Relaxed surfaces of NbCr2 (Fd-3m)

Miller indices refer to the conventional cell with roughly a = 7.0 Å. A slab's termination, or an adsorbate's site, needn't be the most stable one. Unless it was free, the lattice is the bulk crystal's, which may come from another functional.

A (110) slab (32 Cr and 16 Nb atoms), relaxed in RPBE with the first 24 atoms held:
48
Lattice="4.9412 6.9879 0 -4.9412 6.9879 0 0 0 23.4271" pbc="T T F"
Cr -2.471 3.494 6.237
Cr 0 3.494 6.237
Cr 2.471 3.494 6.237
Nb -1.235 6.135 6.248
Nb 3.706 6.135 6.248
Nb -3.706 7.841 6.248
Nb 1.235 7.841 6.248
Cr 0 10.482 6.237
Cr -1.235 1.762 7.284
Cr 1.235 5.226 7.284
Cr -1.235 8.75 7.284
Cr 1.235 12.214 7.284
Cr 0 0 8.611
Nb 1.235 2.62 8.611
Nb -1.235 4.367 8.611
Cr -2.471 6.988 8.611
Cr 0 6.988 8.611
Cr 2.471 6.988 8.611
Nb 1.235 9.608 8.611
Nb -1.235 11.355 8.611
Cr -1.235 1.747 9.846
Cr -3.706 5.241 9.846
Cr 1.235 5.241 9.846
Cr -1.235 8.735 9.846
Cr -2.471 3.494 11.041
Cr -0.001 3.495 11.041
Cr 2.471 3.494 11.042
Cr 0.001 10.482 11.041
Nb -1.236 6.111 11.083
Nb 3.706 6.111 11.082
Nb -3.706 7.866 11.081
Nb 1.236 7.864 11.082
Cr -1.236 1.747 12.336
Cr -3.705 5.243 12.337
Cr 1.236 5.241 12.337
Cr -1.236 8.736 12.337
Nb 1.233 2.594 13.476
Nb -1.236 4.398 13.478
Nb 1.238 9.582 13.475
Nb -1.234 11.382 13.48
Cr 0 0.001 13.615
Cr -2.472 6.991 13.617
Cr 0 6.99 13.616
Cr 2.472 6.988 13.616
Cr -1.245 1.814 14.514
Cr 1.237 5.172 14.512
Cr -1.24 8.807 14.513
Cr 1.249 12.161 14.513

A (111) slab (12 Cr and 6 Nb atoms), relaxed in RPBE with the first 9 atoms held:
18
Lattice="4.9412 0 0 -2.4706 4.2792 0 0 0 25.3705" pbc="T T F"
Cr 1.235 0.661 6.236
Cr -0.045 2.879 6.236
Cr 2.516 2.879 6.236
Nb 3.706 0.713 7.586
Cr 1.235 2.14 8.148
Nb -1.235 3.566 8.677
Cr 0 1.426 10.174
Cr 2.471 1.426 10.174
Cr 1.235 3.566 10.174
Nb -1.235 3.566 11.699
Cr 3.706 0.713 12.207
Nb 1.235 2.14 12.724
Cr 2.475 0.002 14.191
Cr 4.937 0.002 14.191
Cr 3.706 2.135 14.191
Nb 1.235 2.14 15.705
Cr -1.235 3.566 16.112
Nb 3.706 0.713 16.551

A (111) slab with H added as an adsorbate (36 Cr, 1 H and 18 Nb atoms), relaxed in RPBE with the first 27 atoms held:
55
Lattice="0 8.5584 0 -7.4118 4.2792 0 0 0 25.3705" pbc="T T F"
Nb -1.235 0.713 6.336
Nb -3.706 4.992 6.336
Nb -6.176 9.272 6.336
Cr -6.176 3.566 6.776
Cr -1.235 3.566 6.776
Cr -3.706 7.845 6.776
Nb -3.706 2.14 7.185
Nb -6.176 6.419 7.185
Nb -1.235 6.419 7.185
Cr -0.004 0.003 8.696
Cr -1.235 2.134 8.696
Cr -4.937 4.282 8.696
Cr -2.475 4.282 8.696
Cr -3.706 6.414 8.696
Cr -7.407 8.561 8.696
Cr -4.946 8.561 8.696
Cr -2.466 8.561 8.696
Cr -6.176 10.693 8.696
Nb -3.706 2.14 10.174
Nb -6.176 6.419 10.174
Nb -1.235 6.419 10.174
Cr -1.235 0.713 10.679
Cr -3.706 4.992 10.679
Cr -6.176 9.272 10.679
Nb -6.176 3.566 11.183
Nb -1.235 3.566 11.183
Nb -3.706 7.845 11.183
Cr -0.003 1.425 12.716
Cr -3.705 3.57 12.712
Cr -4.938 5.704 12.716
Cr -2.474 5.702 12.712
Cr -6.177 7.849 12.716
Cr -1.237 7.849 12.712
Cr -7.407 9.984 12.713
Cr -4.946 9.984 12.712
Cr -2.468 9.982 12.713
Nb -1.238 3.567 14.194
Nb -3.704 7.847 14.194
Nb -6.177 12.122 14.194
Cr -3.706 2.14 14.739
Cr -6.177 6.419 14.746
Cr -1.235 6.419 14.739
Nb -1.222 0.721 15.299
Nb -3.72 5 15.298
Nb -6.176 9.256 15.299
Cr -4.991 2.888 16.637
Cr -2.415 2.879 16.637
Cr -1.23 4.931 16.637
Cr -2.526 7.158 16.637
Cr -3.711 9.211 16.637
Cr -7.362 11.446 16.637
Cr -0.055 2.884 16.701
Cr -6.176 4.929 16.701
Cr -4.887 7.164 16.701
H -6.177 6.419 17.868

A (111) slab with H added as an adsorbate (36 Cr, 1 H and 18 Nb atoms), relaxed in RPBE with the first 27 atoms held:
55
Lattice="0 8.5584 0 -7.4118 4.2792 0 0 0 25.3705" pbc="T T F"
Cr -4.986 2.879 6.236
Cr -2.425 2.879 6.236
Cr -0.045 2.879 6.236
Cr -6.176 4.94 6.236
Cr -1.235 4.94 6.236
Cr -4.896 7.158 6.236
Cr -2.516 7.158 6.236
Cr -3.706 9.22 6.236
Cr -7.367 11.437 6.236
Nb -1.235 0.713 7.586
Nb -3.706 4.992 7.586
Nb -6.176 9.272 7.586
Cr -3.706 2.14 8.148
Cr -6.176 6.419 8.148
Cr -1.235 6.419 8.148
Nb -6.176 3.566 8.677
Nb -1.235 3.566 8.677
Nb -3.706 7.845 8.677
Cr -2.471 1.426 10.174
Cr 0 1.426 10.174
Cr -3.706 3.566 10.174
Cr -4.941 5.706 10.174
Cr -2.471 5.706 10.174
Cr 0 5.706 10.174
Cr -6.176 7.845 10.174
Cr -1.235 7.845 10.174
Cr -4.941 9.985 10.174
Nb -1.237 3.572 11.696
Nb -3.703 7.848 11.7
Nb -6.177 12.122 11.697
Cr -1.232 0.716 12.216
Cr -3.714 4.998 12.196
Cr -6.172 9.272 12.202
Nb -6.174 6.415 12.732
Nb -1.236 6.428 12.716
Nb -3.703 10.693 12.718
Cr -1.229 2.158 14.22
Cr -7.408 4.284 14.197
Cr -4.916 4.267 14.181
Cr -2.457 4.272 14.176
Cr -0.001 4.27 14.176
Cr -3.7 6.4 14.198
Cr -4.956 8.551 14.191
Cr -2.461 8.556 14.208
Cr -6.171 10.691 14.197
Nb -3.674 2.138 15.692
Nb -6.186 6.402 15.735
Nb -1.218 6.37 15.683
Cr -6.154 3.567 16.093
Cr -3.694 7.801 16.074
Cr -1.147 3.401 16.222
Nb -3.62 4.912 16.535
Nb -6.184 9.269 16.532
Nb -1.245 9.185 16.574
H -7.055 7.485 17.258

A (111) slab with H added as an adsorbate (36 Cr, 1 H and 18 Nb atoms), relaxed in RPBE with the first 27 atoms held:
55
Lattice="0 8.5584 0 -7.4118 4.2792 0 0 0 25.3705" pbc="T T F"
Cr -4.986 2.879 6.236
Cr -2.425 2.879 6.236
Cr -0.045 2.879 6.236
Cr -6.176 4.94 6.236
Cr -1.235 4.94 6.236
Cr -4.896 7.158 6.236
Cr -2.516 7.158 6.236
Cr -3.706 9.22 6.236
Cr -7.367 11.437 6.236
Nb -1.235 0.713 7.586
Nb -3.706 4.992 7.586
Nb -6.176 9.272 7.586
Cr -3.706 2.14 8.148
Cr -6.176 6.419 8.148
Cr -1.235 6.419 8.148
Nb -6.176 3.566 8.677
Nb -1.235 3.566 8.677
Nb -3.706 7.845 8.677
Cr -2.471 1.426 10.174
Cr 0 1.426 10.174
Cr -3.706 3.566 10.174
Cr -4.941 5.706 10.174
Cr -2.471 5.706 10.174
Cr 0 5.706 10.174
Cr -6.176 7.845 10.174
Cr -1.235 7.845 10.174
Cr -4.941 9.985 10.174
Nb -6.176 3.566 11.699
Nb -1.234 3.565 11.69
Nb -3.706 7.845 11.699
Cr -3.71 4.995 12.207
Cr -6.176 9.273 12.207
Cr -1.236 9.271 12.207
Nb -6.17 6.415 12.726
Nb -1.235 6.424 12.722
Nb -3.71 10.696 12.722
Cr -0.003 0.015 14.193
Cr -1.236 2.148 14.18
Cr -4.926 4.277 14.201
Cr -2.463 4.275 14.18
Cr -0.008 4.276 14.18
Cr -3.696 6.407 14.201
Cr -4.956 8.554 14.193
Cr -2.469 8.567 14.203
Cr -6.183 10.692 14.203
Nb -3.69 2.151 15.706
Nb -6.19 6.426 15.714
Nb -1.237 6.4 15.706
Cr -3.672 7.843 16.085
Cr -6.158 12.096 16.085
Cr -1.268 3.585 16.211
Nb -1.228 0.728 16.542
Nb -6.186 9.258 16.542
Nb -3.659 4.965 16.574
H -7.361 7.103 17.243

A (111) slab (36 Cr and 18 Nb atoms), relaxed in RPBE with the first 27 atoms held:
54
Lattice="0 8.5584 0 -7.4118 4.2792 0 0 0 25.3705" pbc="T T F"
Nb -1.235 0.713 6.336
Nb -3.706 4.992 6.336
Nb -6.176 9.272 6.336
Cr -6.176 3.566 6.776
Cr -1.235 3.566 6.776
Cr -3.706 7.845 6.776
Nb -3.706 2.14 7.185
Nb -6.176 6.419 7.185
Nb -1.235 6.419 7.185
Cr -0.004 0.003 8.696
Cr -1.235 2.134 8.696
Cr -4.937 4.282 8.696
Cr -2.475 4.282 8.696
Cr -3.706 6.414 8.696
Cr -7.407 8.561 8.696
Cr -4.946 8.561 8.696
Cr -2.466 8.561 8.696
Cr -6.176 10.693 8.696
Nb -3.706 2.14 10.174
Nb -6.176 6.419 10.174
Nb -1.235 6.419 10.174
Cr -1.235 0.713 10.679
Cr -3.706 4.992 10.679
Cr -6.176 9.272 10.679
Nb -6.176 3.566 11.183
Nb -1.235 3.566 11.183
Nb -3.706 7.845 11.183
Cr -2.467 1.425 12.713
Cr -0.004 1.424 12.713
Cr -3.706 3.569 12.713
Cr -4.937 5.703 12.713
Cr -2.474 5.704 12.713
Cr -1.235 7.849 12.713
Cr -6.177 7.85 12.713
Cr -7.409 9.983 12.713
Cr -4.944 9.983 12.713
Nb -6.177 3.566 14.205
Nb -1.235 3.566 14.205
Nb -3.706 7.845 14.205
Cr -3.706 2.14 14.74
Cr -6.177 6.419 14.736
Cr -1.235 6.419 14.74
Nb -1.235 0.713 15.299
Nb -3.706 4.992 15.299
Nb -6.176 9.272 15.299
Cr -4.981 2.887 16.648
Cr -2.422 2.871 16.648
Cr -1.226 4.941 16.648
Cr -2.52 7.15 16.648
Cr -3.715 9.22 16.648
Cr -7.372 11.445 16.648
Cr -0.047 2.88 16.652
Cr -6.176 4.938 16.653
Cr -4.894 7.159 16.653

A (111) slab with N added as an adsorbate (36 Cr, 1 N and 18 Nb atoms), relaxed in RPBE with the first 27 atoms held:
55
Lattice="0 8.5584 0 -7.4118 4.2792 0 0 0 25.3705" pbc="T T F"
Cr -4.986 2.879 6.236
Cr -2.425 2.879 6.236
Cr -0.045 2.879 6.236
Cr -6.176 4.94 6.236
Cr -1.235 4.94 6.236
Cr -4.896 7.158 6.236
Cr -2.516 7.158 6.236
Cr -3.706 9.22 6.236
Cr -7.367 11.437 6.236
Nb -1.235 0.713 7.586
Nb -3.706 4.992 7.586
Nb -6.176 9.272 7.586
Cr -3.706 2.14 8.148
Cr -6.176 6.419 8.148
Cr -1.235 6.419 8.148
Nb -6.176 3.566 8.677
Nb -1.235 3.566 8.677
Nb -3.706 7.845 8.677
Cr -2.471 1.426 10.174
Cr 0 1.426 10.174
Cr -3.706 3.566 10.174
Cr -4.941 5.706 10.174
Cr -2.471 5.706 10.174
Cr 0 5.706 10.174
Cr -6.176 7.845 10.174
Cr -1.235 7.845 10.174
Cr -4.941 9.985 10.174
Nb -6.17 3.562 11.707
Nb -1.238 3.569 11.697
Nb -3.71 7.846 11.697
Cr -1.231 0.711 12.183
Cr -3.696 5.009 12.21
Cr -6.187 9.255 12.21
Nb -3.704 2.138 12.713
Nb -6.181 6.442 12.72
Nb -1.258 6.411 12.72
Cr -1.221 2.123 14.164
Cr -7.408 4.277 14.188
Cr -4.964 4.278 14.194
Cr -2.5 4.269 14.196
Cr -4.947 8.588 14.196
Cr -2.449 8.554 14.164
Cr -6.187 10.718 14.194
Cr -0.018 4.309 14.266
Cr -3.741 6.419 14.266
Nb -3.63 2.096 15.695
Nb -1.301 6.428 15.694
Nb -6.218 6.471 15.694
Cr -1.222 3.724 16.082
Cr -3.836 7.754 16.082
Cr -6.472 3.737 16.31
Nb -1.255 0.725 16.569
Nb -3.937 4.724 16.606
Nb -6.06 9.606 16.606
N -5.006 2.89 17.112

A (111) slab with N added as an adsorbate (36 Cr, 1 N and 18 Nb atoms), relaxed in RPBE with the first 27 atoms held:
55
Lattice="0 8.5584 0 -7.4118 4.2792 0 0 0 25.3705" pbc="T T F"
Cr -4.986 2.879 6.236
Cr -2.425 2.879 6.236
Cr -0.045 2.879 6.236
Cr -6.176 4.94 6.236
Cr -1.235 4.94 6.236
Cr -4.896 7.158 6.236
Cr -2.516 7.158 6.236
Cr -3.706 9.22 6.236
Cr -7.367 11.437 6.236
Nb -1.235 0.713 7.586
Nb -3.706 4.992 7.586
Nb -6.176 9.272 7.586
Cr -3.706 2.14 8.148
Cr -6.176 6.419 8.148
Cr -1.235 6.419 8.148
Nb -6.176 3.566 8.677
Nb -1.235 3.566 8.677
Nb -3.706 7.845 8.677
Cr -2.471 1.426 10.174
Cr 0 1.426 10.174
Cr -3.706 3.566 10.174
Cr -4.941 5.706 10.174
Cr -2.471 5.706 10.174
Cr 0 5.706 10.174
Cr -6.176 7.845 10.174
Cr -1.235 7.845 10.174
Cr -4.941 9.985 10.174
Nb -1.236 3.568 11.698
Nb -3.703 7.845 11.7
Nb -6.182 12.123 11.694
Cr -1.248 0.724 12.209
Cr -3.704 4.998 12.199
Cr -6.176 9.267 12.203
Nb -3.701 2.139 12.714
Nb -6.177 6.427 12.713
Nb -1.237 6.419 12.735
Cr -1.226 2.149 14.233
Cr -7.404 4.286 14.188
Cr -4.967 4.268 14.189
Cr -2.485 4.287 14.182
Cr -3.703 6.396 14.195
Cr -7.395 8.583 14.189
Cr -4.934 8.57 14.195
Cr -2.457 8.567 14.21
Cr -6.183 10.735 14.189
Nb -3.737 2.192 15.679
Nb -6.184 6.375 15.681
Nb -1.183 6.445 15.769
Cr -3.704 7.881 16.045
Cr -1.189 3.565 16.069
Cr -6.099 3.652 16.316
Nb -6.103 9.273 16.524
Nb -3.705 4.979 16.563
Nb -1.214 9.257 16.645
N -0.214 7.581 17.223

A (311) slab with OH added as an adsorbate (80 Cr, 1 H, 40 Nb and 1 O atoms), relaxed in RPBE with the first 66 atoms held:
122
Lattice="9.8824 0 0 0 16.3881 0 0 0 25.3147" pbc="T T F"
Cr 3.706 3.423 6.404
Cr 8.647 3.423 6.404
Nb 1.235 6.934 6.992
Nb 6.176 6.934 6.992
Nb 3.706 15.482 7.057
Nb 8.647 15.482 7.057
Cr 3.706 5.436 7.179
Cr 8.647 5.436 7.179
Cr 0.24 9.581 7.219
Cr 2.23 9.581 7.219
Cr 5.181 9.581 7.219
Cr 7.172 9.581 7.219
Cr 2.479 1.524 7.304
Cr 4.932 1.524 7.304
Cr 7.421 1.524 7.304
Cr 9.874 1.524 7.304
Cr 1.235 13.899 7.394
Cr 6.176 13.899 7.394
Nb 1.235 4.052 7.532
Nb 6.176 4.052 7.532
Nb 3.706 12.412 7.595
Nb 8.647 12.412 7.595
Cr 3.706 7.681 8.121
Cr 8.647 7.681 8.121
Cr 1.235 16.163 8.246
Cr 6.176 16.163 8.246
Nb 1.235 11.541 8.93
Nb 6.176 11.541 8.93
Nb 3.706 3.341 9.143
Nb 8.647 3.341 9.143
Cr 3.706 9.998 9.133
Cr 8.647 9.998 9.133
Cr 0.004 5.924 9.318
Cr 2.467 5.924 9.318
Cr 4.945 5.924 9.318
Cr 7.408 5.924 9.318
Cr 0.013 14.225 9.296
Cr 2.458 14.225 9.296
Cr 4.954 14.225 9.296
Cr 7.399 14.225 9.296
Cr 1.235 1.907 9.453
Cr 6.176 1.907 9.453
Nb 1.235 8.506 9.521
Nb 6.176 8.506 9.521
Nb 3.706 0.409 9.684
Nb 8.647 0.409 9.684
Cr 3.706 12.296 10.267
Cr 8.647 12.296 10.267
Cr 1.235 4.103 10.404
Cr 6.176 4.103 10.404
Nb 3.706 7.804 11.077
Nb 8.647 7.804 11.077
Nb 1.235 16.027 11.223
Nb 6.176 16.027 11.223
Cr 2.473 10.415 11.267
Cr 4.939 10.415 11.267
Cr 7.414 10.415 11.267
Cr 9.88 10.415 11.267
Cr 1.235 6.332 11.407
Cr 6.176 6.332 11.407
Cr 3.706 14.526 11.407
Cr 8.647 14.526 11.407
Cr 2.473 2.248 11.547
Cr 4.939 2.248 11.547
Cr 7.414 2.248 11.547
Cr 9.88 2.248 11.547
Nb 1.234 13.025 11.591
Nb 6.177 13.025 11.591
Nb 3.706 4.856 11.747
Nb 8.647 4.865 11.733
Cr 1.234 8.559 12.413
Cr 6.178 8.559 12.413
Cr 3.706 0.374 12.551
Cr 8.647 0.375 12.566
Nb 3.706 12.258 13.129
Nb 8.647 12.263 13.129
Nb 1.232 4.149 13.306
Nb 6.18 4.149 13.306
Cr 1.234 10.759 13.361
Cr 6.178 10.759 13.361
Cr 0.002 6.736 13.502
Cr 2.464 6.737 13.493
Cr 4.948 6.737 13.493
Cr 7.41 6.736 13.502
Cr 0.01 14.843 13.52
Cr 2.459 14.84 13.525
Cr 4.953 14.839 13.524
Cr 7.402 14.843 13.52
Cr 8.647 2.687 13.639
Cr 3.706 2.674 13.687
Nb 3.706 9.323 13.673
Nb 8.647 9.326 13.669
Nb 1.217 1.128 13.88
Nb 6.195 1.128 13.88
Cr 1.232 12.899 14.573
Cr 6.179 12.899 14.572
Cr 3.706 4.984 14.694
Cr 8.647 4.952 14.687
Nb 3.706 0.293 15.222
Nb 8.647 0.323 15.306
Nb 1.235 8.607 15.282
Nb 6.177 8.606 15.282
Cr 1.249 15.18 15.418
Cr 6.163 15.18 15.418
Cr 2.468 11.144 15.506
Cr 4.944 11.143 15.506
Cr 7.431 11.14 15.509
Cr 9.863 11.14 15.509
Cr 2.232 3.097 15.563
Cr 5.179 3.097 15.561
Cr 3.706 7.206 15.627
Cr 8.647 7.24 15.633
Cr 0.127 3.005 15.663
Cr 7.288 3.004 15.662
Nb 3.706 13.573 15.749
Nb 8.647 13.629 15.73
Nb 1.228 5.674 15.815
Nb 6.184 5.674 15.815
Cr 8.647 9.198 16.413
Cr 3.706 9.254 16.393
O 8.647 1.967 16.851
H 8.645 1.85 17.815

A (311) slab with OH added as an adsorbate (80 Cr, 1 H, 40 Nb and 1 O atoms), relaxed in RPBE with the first 66 atoms held:
122
Lattice="9.8824 0 0 0 16.3881 0 0 0 25.3147" pbc="T T F"
Cr 3.706 3.423 6.404
Cr 8.647 3.423 6.404
Nb 1.235 6.934 6.992
Nb 6.176 6.934 6.992
Nb 3.706 15.482 7.057
Nb 8.647 15.482 7.057
Cr 3.706 5.436 7.179
Cr 8.647 5.436 7.179
Cr 0.24 9.581 7.219
Cr 2.23 9.581 7.219
Cr 5.181 9.581 7.219
Cr 7.172 9.581 7.219
Cr 2.479 1.524 7.304
Cr 4.932 1.524 7.304
Cr 7.421 1.524 7.304
Cr 9.874 1.524 7.304
Cr 1.235 13.899 7.394
Cr 6.176 13.899 7.394
Nb 1.235 4.052 7.532
Nb 6.176 4.052 7.532
Nb 3.706 12.412 7.595
Nb 8.647 12.412 7.595
Cr 3.706 7.681 8.121
Cr 8.647 7.681 8.121
Cr 1.235 16.163 8.246
Cr 6.176 16.163 8.246
Nb 1.235 11.541 8.93
Nb 6.176 11.541 8.93
Nb 3.706 3.341 9.143
Nb 8.647 3.341 9.143
Cr 3.706 9.998 9.133
Cr 8.647 9.998 9.133
Cr 0.004 5.924 9.318
Cr 2.467 5.924 9.318
Cr 4.945 5.924 9.318
Cr 7.408 5.924 9.318
Cr 0.013 14.225 9.296
Cr 2.458 14.225 9.296
Cr 4.954 14.225 9.296
Cr 7.399 14.225 9.296
Cr 1.235 1.907 9.453
Cr 6.176 1.907 9.453
Nb 1.235 8.506 9.521
Nb 6.176 8.506 9.521
Nb 3.706 0.409 9.684
Nb 8.647 0.409 9.684
Cr 3.706 12.296 10.267
Cr 8.647 12.296 10.267
Cr 1.235 4.103 10.404
Cr 6.176 4.103 10.404
Nb 3.706 7.804 11.077
Nb 8.647 7.804 11.077
Nb 1.235 16.027 11.223
Nb 6.176 16.027 11.223
Cr 2.473 10.415 11.267
Cr 4.939 10.415 11.267
Cr 7.414 10.415 11.267
Cr 9.88 10.415 11.267
Cr 1.235 6.332 11.407
Cr 6.176 6.332 11.407
Cr 3.706 14.526 11.407
Cr 8.647 14.526 11.407
Cr 2.473 2.248 11.547
Cr 4.939 2.248 11.547
Cr 7.414 2.248 11.547
Cr 9.88 2.248 11.547
Nb 1.236 13.021 11.586
Nb 6.176 13.034 11.6
Nb 3.712 4.859 11.741
Nb 8.641 4.857 11.746
Cr 1.235 8.562 12.411
Cr 6.175 8.567 12.411
Cr 8.658 0.36 12.536
Cr 3.695 0.371 12.56
Nb 3.711 12.27 13.136
Nb 8.644 12.273 13.134
Nb 1.234 4.158 13.305
Nb 6.177 4.137 13.364
Cr 1.234 10.764 13.359
Cr 6.174 10.769 13.372
Cr 0.004 6.735 13.509
Cr 2.461 6.742 13.509
Cr 4.93 6.748 13.484
Cr 7.415 6.755 13.487
Cr 2.443 14.849 13.502
Cr 0.041 14.86 13.519
Cr 4.929 14.864 13.541
Cr 7.413 14.848 13.56
Cr 3.713 2.662 13.659
Cr 8.645 2.656 13.669
Nb 3.702 9.335 13.669
Nb 8.639 9.337 13.664
Nb 1.242 1.116 13.872
Nb 6.178 1.111 13.902
Cr 1.234 12.947 14.554
Cr 6.141 12.92 14.601
Cr 3.694 4.968 14.714
Cr 8.661 4.979 14.713
Nb 3.612 0.329 15.298
Nb 8.714 0.3 15.272
Nb 1.215 8.628 15.282
Nb 6.161 8.606 15.282
Cr 6.198 15.251 15.379
Cr 4.826 3.005 15.474
Cr 7.495 3.117 15.475
Cr 7.449 11.133 15.511
Cr 2.479 11.169 15.485
Cr 4.931 11.194 15.506
Cr 9.879 11.183 15.489
Cr 3.678 7.257 15.63
Cr 8.648 7.273 15.638
Cr 0.28 3.065 15.666
Cr 2.188 3.078 15.674
Nb 3.59 13.679 15.742
Cr 1.018 15.246 15.655
Nb 1.232 5.713 15.841
Nb 6.172 5.785 15.796
Nb 8.71 13.65 15.759
Cr 8.59 9.236 16.414
Cr 3.685 9.252 16.392
O 2.72 15.395 16.89
H 2.686 15.621 17.835

A (110) slab with OH added as an adsorbate (32 Cr, 1 H, 16 Nb and 1 O atoms), relaxed in RPBE with the first 24 atoms held:
50
Lattice="4.9412 6.9879 0 -4.9412 6.9879 0 0 0 23.4271" pbc="T T F"
Cr -1.235 1.791 6.413
Cr 1.235 5.197 6.413
Cr -1.235 8.779 6.413
Cr 1.235 12.185 6.413
Cr 0 0 7.325
Cr -2.471 6.988 7.325
Cr 0 6.988 7.325
Cr 2.471 6.988 7.325
Nb 1.235 2.59 7.436
Nb -1.235 4.398 7.436
Nb 1.235 9.578 7.436
Nb -1.235 11.386 7.436
Cr -1.235 1.747 8.611
Cr -3.706 5.241 8.611
Cr 1.235 5.241 8.611
Cr -1.235 8.735 8.611
Cr -2.471 3.494 9.846
Cr 0 3.494 9.846
Cr 2.471 3.494 9.846
Nb -1.235 6.114 9.846
Nb 3.706 6.114 9.846
Nb -3.706 7.861 9.846
Nb 1.235 7.861 9.846
Cr 0 10.482 9.846
Cr -1.231 1.741 11.059
Cr -3.706 5.252 11.068
Cr 1.235 5.255 11.06
Cr -1.24 8.729 11.059
Nb 1.235 2.633 12.348
Nb -1.246 4.366 12.306
Cr -2.473 6.971 12.311
Cr -0.006 6.97 12.292
Cr 2.477 6.97 12.292
Nb 1.235 9.61 12.347
Nb -1.225 11.354 12.305
Cr 0.002 13.959 12.31
Cr 1.235 5.249 13.64
Cr -1.203 8.702 13.599
Cr 3.673 8.703 13.599
Cr -3.706 5.242 13.665
Nb 1.234 7.767 14.65
Cr -2.263 3.519 14.734
Nb -1.286 6.148 14.681
Nb 3.755 6.148 14.68
Nb -3.707 7.937 14.676
Cr -0.21 10.507 14.735
Cr -0.167 3.597 14.812
Cr -2.303 10.582 14.811
O 1.236 2.724 16.076
H 1.237 2.718 17.046

A (110) slab with OH added as an adsorbate (32 Cr, 1 H, 16 Nb and 1 O atoms), relaxed in RPBE with the first 24 atoms held:
50
Lattice="4.9412 6.9879 0 -4.9412 6.9879 0 0 0 23.4271" pbc="T T F"
Cr -1.235 1.791 6.413
Cr 1.235 5.197 6.413
Cr -1.235 8.779 6.413
Cr 1.235 12.185 6.413
Cr 0 0 7.325
Cr -2.471 6.988 7.325
Cr 0 6.988 7.325
Cr 2.471 6.988 7.325
Nb 1.235 2.59 7.436
Nb -1.235 4.398 7.436
Nb 1.235 9.578 7.436
Nb -1.235 11.386 7.436
Cr -1.235 1.747 8.611
Cr -3.706 5.241 8.611
Cr 1.235 5.241 8.611
Cr -1.235 8.735 8.611
Cr -2.471 3.494 9.846
Cr 0 3.494 9.846
Cr 2.471 3.494 9.846
Nb -1.235 6.114 9.846
Nb 3.706 6.114 9.846
Nb -3.706 7.861 9.846
Nb 1.235 7.861 9.846
Cr 0 10.482 9.846
Cr 1.242 5.262 11.045
Cr -3.708 5.247 11.074
Cr -1.235 8.734 11.062
Cr 3.697 8.726 11.057
Nb 1.226 2.62 12.286
Nb -1.217 4.374 12.32
Cr -4.931 6.972 12.349
Cr -2.48 6.991 12.324
Cr -0.006 7.036 12.304
Cr 2.481 7.015 12.291
Nb 1.234 9.618 12.326
Nb -1.249 11.362 12.35
Cr 1.231 5.345 13.559
Cr 3.697 8.735 13.609
Cr -1.253 8.771 13.641
Cr 1.252 12.147 13.649
Cr -2.358 3.572 14.584
Nb -1.185 6.198 14.648
Cr -0.1 10.493 14.589
Cr 2.189 3.423 14.738
Nb -3.752 7.793 14.68
Cr 0.227 3.465 14.754
Nb 3.61 6.144 14.772
Nb 1.312 7.886 14.769
O 2.414 6.976 16.379
H 1.933 6.285 16.87

A (110) slab (32 Cr and 16 Nb atoms), relaxed in RPBE with the first 24 atoms held:
48
Lattice="4.9412 6.9879 0 -4.9412 6.9879 0 0 0 23.4271" pbc="T T F"
Cr -1.235 1.791 6.413
Cr 1.235 5.197 6.413
Cr -1.235 8.779 6.413
Cr 1.235 12.185 6.413
Cr 0 0 7.325
Cr -2.471 6.988 7.325
Cr 0 6.988 7.325
Cr 2.471 6.988 7.325
Nb 1.235 2.59 7.436
Nb -1.235 4.398 7.436
Nb 1.235 9.578 7.436
Nb -1.235 11.386 7.436
Cr -1.235 1.747 8.611
Cr -3.706 5.241 8.611
Cr 1.235 5.241 8.611
Cr -1.235 8.735 8.611
Cr -2.471 3.494 9.846
Cr 0 3.494 9.846
Cr 2.471 3.494 9.846
Nb -1.235 6.114 9.846
Nb 3.706 6.114 9.846
Nb -3.706 7.861 9.846
Nb 1.235 7.861 9.846
Cr 0 10.482 9.846
Cr -3.706 5.251 11.061
Cr 1.235 5.253 11.063
Cr -1.237 8.729 11.06
Cr 3.708 8.729 11.06
Nb 1.235 2.628 12.341
Nb -1.243 4.368 12.305
Cr -2.467 6.974 12.303
Cr -0.005 6.967 12.301
Cr 2.476 6.967 12.301
Nb -1.228 11.356 12.304
Cr -0.004 13.963 12.303
Nb 1.235 9.606 12.352
Cr -1.225 8.687 13.613
Cr 3.695 8.688 13.613
Cr -3.706 5.265 13.658
Cr 1.235 5.253 13.659
Nb -3.707 7.892 14.648
Cr -0.221 3.627 14.744
Nb -1.276 6.165 14.697
Nb 3.744 6.164 14.696
Nb 1.234 7.787 14.668
Cr -2.248 10.613 14.743
Cr -2.295 3.511 14.751
Cr -0.178 10.499 14.753

A (110) slab with OH added as an adsorbate (32 Cr, 1 H, 16 Nb and 1 O atoms), relaxed in RPBE with the first 24 atoms held:
50
Lattice="4.9412 6.9879 0 -4.9412 6.9879 0 0 0 23.4271" pbc="T T F"
Cr -1.235 1.791 6.413
Cr 1.235 5.197 6.413
Cr -1.235 8.779 6.413
Cr 1.235 12.185 6.413
Cr 0 0 7.325
Cr -2.471 6.988 7.325
Cr 0 6.988 7.325
Cr 2.471 6.988 7.325
Nb 1.235 2.59 7.436
Nb -1.235 4.398 7.436
Nb 1.235 9.578 7.436
Nb -1.235 11.386 7.436
Cr -1.235 1.747 8.611
Cr -3.706 5.241 8.611
Cr 1.235 5.241 8.611
Cr -1.235 8.735 8.611
Cr -2.471 3.494 9.846
Cr 0 3.494 9.846
Cr 2.471 3.494 9.846
Nb -1.235 6.114 9.846
Nb 3.706 6.114 9.846
Nb -3.706 7.861 9.846
Nb 1.235 7.861 9.846
Cr 0 10.482 9.846
Cr -3.699 5.253 11.048
Cr 1.229 5.25 11.073
Cr -1.242 8.725 11.064
Cr 3.705 8.727 11.072
Cr -0.014 0.026 12.28
Nb 1.242 2.634 12.291
Cr -2.462 7.015 12.293
Cr 0.002 6.986 12.341
Cr 2.458 6.996 12.321
Nb 1.219 9.605 12.301
Nb -1.221 11.355 12.324
Nb -1.251 4.362 12.358
Cr 1.246 5.173 13.638
Cr -3.745 5.324 13.588
Cr -1.234 1.805 13.658
Cr -1.251 8.754 13.654
Cr 2.508 3.582 14.588
Nb -3.687 7.917 14.64
Cr -0.073 3.448 14.746
Nb -1.293 6.09 14.699
Nb 3.734 6.196 14.656
Nb 1.187 7.824 14.673
Cr 2.197 10.428 14.818
Cr 0.195 10.451 14.78
O -1.356 4.307 16.089
H -1.341 4.237 17.057
